Relaxed structures from a DFT study of CH3Br adsorbed on Mo(321)

They can include metastable forms and reference structures, such as a clean host or a free molecule. Learned potentials proposed many of the starting structures, and made any amorphous part.

A slab (BrCH3Mo66), relaxed in rev-vdW-DF2 with the first 30 atoms held:
71
Lattice="9.9571 0 0 -1.9914 11.1768 0 0 0 25" pbc="T T F"
Mo 0 0 6
Mo 7.966 1.863 6
Mo 5.974 3.726 6
Mo 3.983 5.588 6
Mo 1.991 7.451 6
Mo 0 9.314 6
Mo 2.987 0.532 6.841
Mo 0.996 2.395 6.841
Mo 8.961 4.258 6.841
Mo 6.97 6.121 6.841
Mo 4.978 7.983 6.841
Mo 2.987 9.846 6.841
Mo 5.974 1.065 7.683
Mo 3.983 2.927 7.683
Mo 1.991 4.79 7.683
Mo 0 6.653 7.683
Mo 7.966 8.516 7.683
Mo 5.974 10.379 7.683
Mo 8.961 1.597 8.525
Mo 6.97 3.46 8.525
Mo 4.978 5.322 8.525
Mo 2.987 7.185 8.525
Mo 0.996 9.048 8.525
Mo -0.996 10.911 8.525
Mo 3.983 0.266 9.366
Mo 1.991 2.129 9.366
Mo 0 3.992 9.366
Mo 7.966 5.854 9.366
Mo 5.974 7.717 9.366
Mo 3.983 9.58 9.366
Mo 6.993 0.793 10.217
Mo 5.001 2.653 10.218
Mo 3.004 4.515 10.219
Mo 1.016 6.377 10.218
Mo -0.974 8.248 10.212
Mo 6.992 10.107 10.217
Mo 0.043 1.307 11.07
Mo 8.005 3.17 11.067
Mo 6.01 5.027 11.065
Mo 4.021 6.889 11.073
Mo 2.029 8.753 11.068
Mo 0.038 10.62 11.068
Mo 3.025 1.844 11.906
Mo 1.026 3.715 11.919
Mo -0.985 5.586 11.863
Mo 7.008 7.433 11.905
Mo 5.015 9.294 11.904
Mo 3.026 11.153 11.905
Mo 7.996 0.522 12.775
Mo 6.002 2.376 12.777
Mo 4.009 4.232 12.783
Mo 2.011 6.104 12.783
Mo 0.025 7.96 12.767
Mo 7.987 9.831 12.774
Mo 0.973 1.087 13.489
Mo 8.947 2.968 13.467
Mo 6.951 4.814 13.471
Mo 4.948 6.677 13.48
Mo 2.954 8.529 13.484
Mo 0.962 10.399 13.479
Mo 3.96 1.569 14.238
Mo 7.964 7.149 14.227
Mo 5.948 9.024 14.218
Mo 3.963 10.874 14.216
Mo 2.022 3.389 14.263
Mo -0.029 5.346 14.258
Br 1.375 4.73 16.465
H -0.181 2.811 17.144
C 0.366 3.499 17.793
H 1.145 3.016 18.387
H -0.28 4.166 18.37

A slab (BrCH3Mo66), relaxed in rev-vdW-DF2 with the first 30 atoms held:
71
Lattice="9.9571 0 0 -1.9914 11.1768 0 0 0 25" pbc="T T F"
Mo 0 0 6
Mo 7.966 1.863 6
Mo 5.974 3.726 6
Mo 3.983 5.588 6
Mo 1.991 7.451 6
Mo 0 9.314 6
Mo 2.987 0.532 6.841
Mo 0.996 2.395 6.841
Mo 8.961 4.258 6.841
Mo 6.97 6.121 6.841
Mo 4.978 7.983 6.841
Mo 2.987 9.846 6.841
Mo 5.974 1.065 7.683
Mo 3.983 2.927 7.683
Mo 1.991 4.79 7.683
Mo 0 6.653 7.683
Mo 7.966 8.516 7.683
Mo 5.974 10.379 7.683
Mo 8.961 1.597 8.525
Mo 6.97 3.46 8.525
Mo 4.978 5.322 8.525
Mo 2.987 7.185 8.525
Mo 0.996 9.048 8.525
Mo -0.996 10.911 8.525
Mo 3.983 0.266 9.366
Mo 1.991 2.129 9.366
Mo 0 3.992 9.366
Mo 7.966 5.854 9.366
Mo 5.974 7.717 9.366
Mo 3.983 9.58 9.366
Mo 6.991 0.79 10.218
Mo 4.995 2.65 10.217
Mo 3.007 4.514 10.217
Mo 1.017 6.384 10.211
Mo -0.974 8.244 10.217
Mo 6.993 10.107 10.216
Mo 0.039 1.306 11.067
Mo 8 3.163 11.067
Mo 6.012 5.026 11.072
Mo 4.02 6.892 11.066
Mo 2.029 8.759 11.069
Mo 0.043 10.621 11.071
Mo 3.017 1.85 11.922
Mo 1.006 3.722 11.866
Mo -0.957 5.57 11.904
Mo 7.006 7.431 11.902
Mo 5.018 9.29 11.905
Mo 3.025 11.158 11.908
Mo 7.994 0.514 12.774
Mo 6.002 2.372 12.785
Mo 3.994 4.238 12.772
Mo 2.017 6.102 12.767
Mo 0.022 7.967 12.771
Mo 7.996 9.836 12.773
Mo 0.98 1.102 13.476
Mo 8.946 2.951 13.471
Mo 6.937 4.815 13.479
Mo 4.946 6.665 13.481
Mo 2.957 8.537 13.482
Mo 0.974 10.398 13.49
Mo 0.002 5.291 14.226
Mo 7.937 7.161 14.218
Mo 5.957 9.01 14.217
Mo 3.964 10.888 14.237
Mo 4.011 1.523 14.265
Mo 1.96 3.484 14.259
H 4.832 4.498 16.231
Br 3.139 2.616 16.537
C 4.473 4.058 17.168
H 5.242 3.514 17.723
H 3.884 4.744 17.781

A slab (BrCH3Mo66), relaxed in rev-vdW-DF2 with the first 30 atoms held:
71
Lattice="9.9571 0 0 -1.9914 11.1768 0 0 0 25" pbc="T T F"
Mo 0 0 6
Mo 7.966 1.863 6
Mo 5.974 3.726 6
Mo 3.983 5.588 6
Mo 1.991 7.451 6
Mo 0 9.314 6
Mo 2.987 0.532 6.841
Mo 0.996 2.395 6.841
Mo 8.961 4.258 6.841
Mo 6.97 6.121 6.841
Mo 4.978 7.983 6.841
Mo 2.987 9.846 6.841
Mo 5.974 1.065 7.683
Mo 3.983 2.927 7.683
Mo 1.991 4.79 7.683
Mo 0 6.653 7.683
Mo 7.966 8.516 7.683
Mo 5.974 10.379 7.683
Mo 8.961 1.597 8.525
Mo 6.97 3.46 8.525
Mo 4.978 5.322 8.525
Mo 2.987 7.185 8.525
Mo 0.996 9.048 8.525
Mo -0.996 10.911 8.525
Mo 3.983 0.266 9.366
Mo 1.991 2.129 9.366
Mo 0 3.992 9.366
Mo 7.966 5.854 9.366
Mo 5.974 7.717 9.366
Mo 3.983 9.58 9.366
Mo 6.991 0.79 10.218
Mo 4.995 2.65 10.218
Mo 3.007 4.514 10.217
Mo 1.017 6.384 10.211
Mo -0.974 8.244 10.217
Mo 6.993 10.107 10.216
Mo 0.039 1.306 11.067
Mo 8 3.163 11.067
Mo 6.012 5.026 11.072
Mo 4.02 6.892 11.067
Mo 2.029 8.759 11.069
Mo 0.043 10.621 11.071
Mo 3.017 1.85 11.922
Mo 1.006 3.723 11.866
Mo -0.957 5.57 11.904
Mo 7.006 7.431 11.902
Mo 5.018 9.29 11.905
Mo 3.025 11.158 11.908
Mo 7.994 0.514 12.774
Mo 6.002 2.372 12.785
Mo 3.994 4.238 12.773
Mo 2.016 6.102 12.767
Mo 0.021 7.966 12.772
Mo 7.996 9.836 12.773
Mo 0.98 1.102 13.476
Mo 8.946 2.951 13.471
Mo 6.937 4.815 13.479
Mo 4.945 6.665 13.481
Mo 2.957 8.537 13.482
Mo 0.974 10.398 13.49
Mo 0.002 5.292 14.226
Mo 7.937 7.161 14.218
Mo 5.956 9.01 14.217
Mo 3.964 10.888 14.237
Mo 4.01 1.523 14.265
Mo 1.959 3.484 14.259
H 4.818 4.501 16.239
Br 3.132 2.612 16.537
C 4.46 4.056 17.174
H 5.23 3.514 17.729
H 3.867 4.738 17.789

A slab (BrCH3Mo66), relaxed in rev-vdW-DF2 with the first 30 atoms held:
71
Lattice="9.9571 0 0 -1.9914 11.1768 0 0 0 25" pbc="T T F"
Mo 0 0 6
Mo 7.966 1.863 6
Mo 5.974 3.726 6
Mo 3.983 5.588 6
Mo 1.991 7.451 6
Mo 0 9.314 6
Mo 2.987 0.532 6.841
Mo 0.996 2.395 6.841
Mo 8.961 4.258 6.841
Mo 6.97 6.121 6.841
Mo 4.978 7.983 6.841
Mo 2.987 9.846 6.841
Mo 5.974 1.065 7.683
Mo 3.983 2.927 7.683
Mo 1.991 4.79 7.683
Mo 0 6.653 7.683
Mo 7.966 8.516 7.683
Mo 5.974 10.379 7.683
Mo 8.961 1.597 8.525
Mo 6.97 3.46 8.525
Mo 4.978 5.322 8.525
Mo 2.987 7.185 8.525
Mo 0.996 9.048 8.525
Mo -0.996 10.911 8.525
Mo 3.983 0.266 9.366
Mo 1.991 2.129 9.366
Mo 0 3.992 9.366
Mo 7.966 5.854 9.366
Mo 5.974 7.717 9.366
Mo 3.983 9.58 9.366
Mo 6.992 0.793 10.217
Mo 5.001 2.656 10.216
Mo 3.009 4.516 10.218
Mo 1.013 6.376 10.217
Mo -0.976 8.24 10.217
Mo 6.991 10.11 10.211
Mo 0.038 1.308 11.069
Mo 8.009 3.17 11.071
Mo 6.014 5.031 11.067
Mo 4.017 6.889 11.067
Mo 2.029 8.752 11.072
Mo 0.037 10.617 11.066
Mo 3.026 1.839 11.905
Mo 1.034 3.707 11.908
Mo -0.966 5.575 11.922
Mo 6.981 7.448 11.867
Mo 5.018 9.296 11.904
Mo 3.024 11.156 11.902
Mo 7.987 0.515 12.772
Mo 6.005 2.385 12.772
Mo 4.011 4.24 12.774
Mo 2.019 6.097 12.785
Mo 0.011 7.963 12.772
Mo 7.991 9.827 12.767
Mo 0.965 1.086 13.482
Mo 8.94 2.947 13.49
Mo 6.954 4.828 13.477
Mo 4.963 6.676 13.471
Mo 2.954 8.54 13.479
Mo 0.963 10.391 13.481
Mo 3.965 1.559 14.217
Mo 1.973 3.437 14.237
Mo 5.976 9.017 14.226
Mo 3.954 10.887 14.218
Mo 0.028 5.248 14.265
Mo 7.934 7.208 14.259
H 0.835 8.249 16.213
Br -0.832 6.348 16.537
C 0.514 7.785 17.153
H 1.306 7.234 17.666
H -0.056 8.453 17.804

A slab (BrCH3Mo66), relaxed in rev-vdW-DF2 with the first 30 atoms held:
71
Lattice="9.9571 0 0 -1.9914 11.1768 0 0 0 25" pbc="T T F"
Mo 0 0 6
Mo 7.966 1.863 6
Mo 5.974 3.726 6
Mo 3.983 5.588 6
Mo 1.991 7.451 6
Mo 0 9.314 6
Mo 2.987 0.532 6.841
Mo 0.996 2.395 6.841
Mo 8.961 4.258 6.841
Mo 6.97 6.121 6.841
Mo 4.978 7.983 6.841
Mo 2.987 9.846 6.841
Mo 5.974 1.065 7.683
Mo 3.983 2.927 7.683
Mo 1.991 4.79 7.683
Mo 0 6.653 7.683
Mo 7.966 8.516 7.683
Mo 5.974 10.379 7.683
Mo 8.961 1.597 8.525
Mo 6.97 3.46 8.525
Mo 4.978 5.322 8.525
Mo 2.987 7.185 8.525
Mo 0.996 9.048 8.525
Mo -0.996 10.911 8.525
Mo 3.983 0.266 9.366
Mo 1.991 2.129 9.366
Mo 0 3.992 9.366
Mo 7.966 5.854 9.366
Mo 5.974 7.717 9.366
Mo 3.983 9.58 9.366
Mo 6.993 0.793 10.216
Mo 5 2.653 10.218
Mo 3.004 4.513 10.217
Mo 1.016 6.377 10.217
Mo -0.975 8.247 10.211
Mo 6.992 10.107 10.217
Mo 0.043 1.307 11.071
Mo 8.005 3.169 11.067
Mo 6.009 5.026 11.067
Mo 4.021 6.889 11.072
Mo 2.029 8.754 11.066
Mo 0.038 10.621 11.069
Mo 3.026 1.844 11.907
Mo 1.026 3.712 11.922
Mo -0.985 5.585 11.867
Mo 7.009 7.433 11.904
Mo 5.015 9.293 11.902
Mo 3.026 11.153 11.905
Mo 7.996 0.522 12.773
Mo 6.003 2.377 12.774
Mo 4.011 4.234 12.785
Mo 2.003 6.1 12.773
Mo 0.025 7.964 12.767
Mo 7.987 9.829 12.772
Mo 0.974 1.084 13.489
Mo 8.946 2.965 13.476
Mo 6.955 4.814 13.471
Mo 4.946 6.678 13.479
Mo 2.954 8.528 13.481
Mo 0.965 10.4 13.482
Mo 3.964 1.574 14.237
Mo 7.968 7.154 14.226
Mo 5.945 9.024 14.218
Mo 3.965 10.873 14.217
Mo 2.018 3.384 14.264
Mo -0.031 5.348 14.259
H 2.821 6.369 16.241
Br 1.148 4.469 16.537
C 2.499 5.892 17.173
H 3.29 5.329 17.675
H 1.933 6.551 17.836
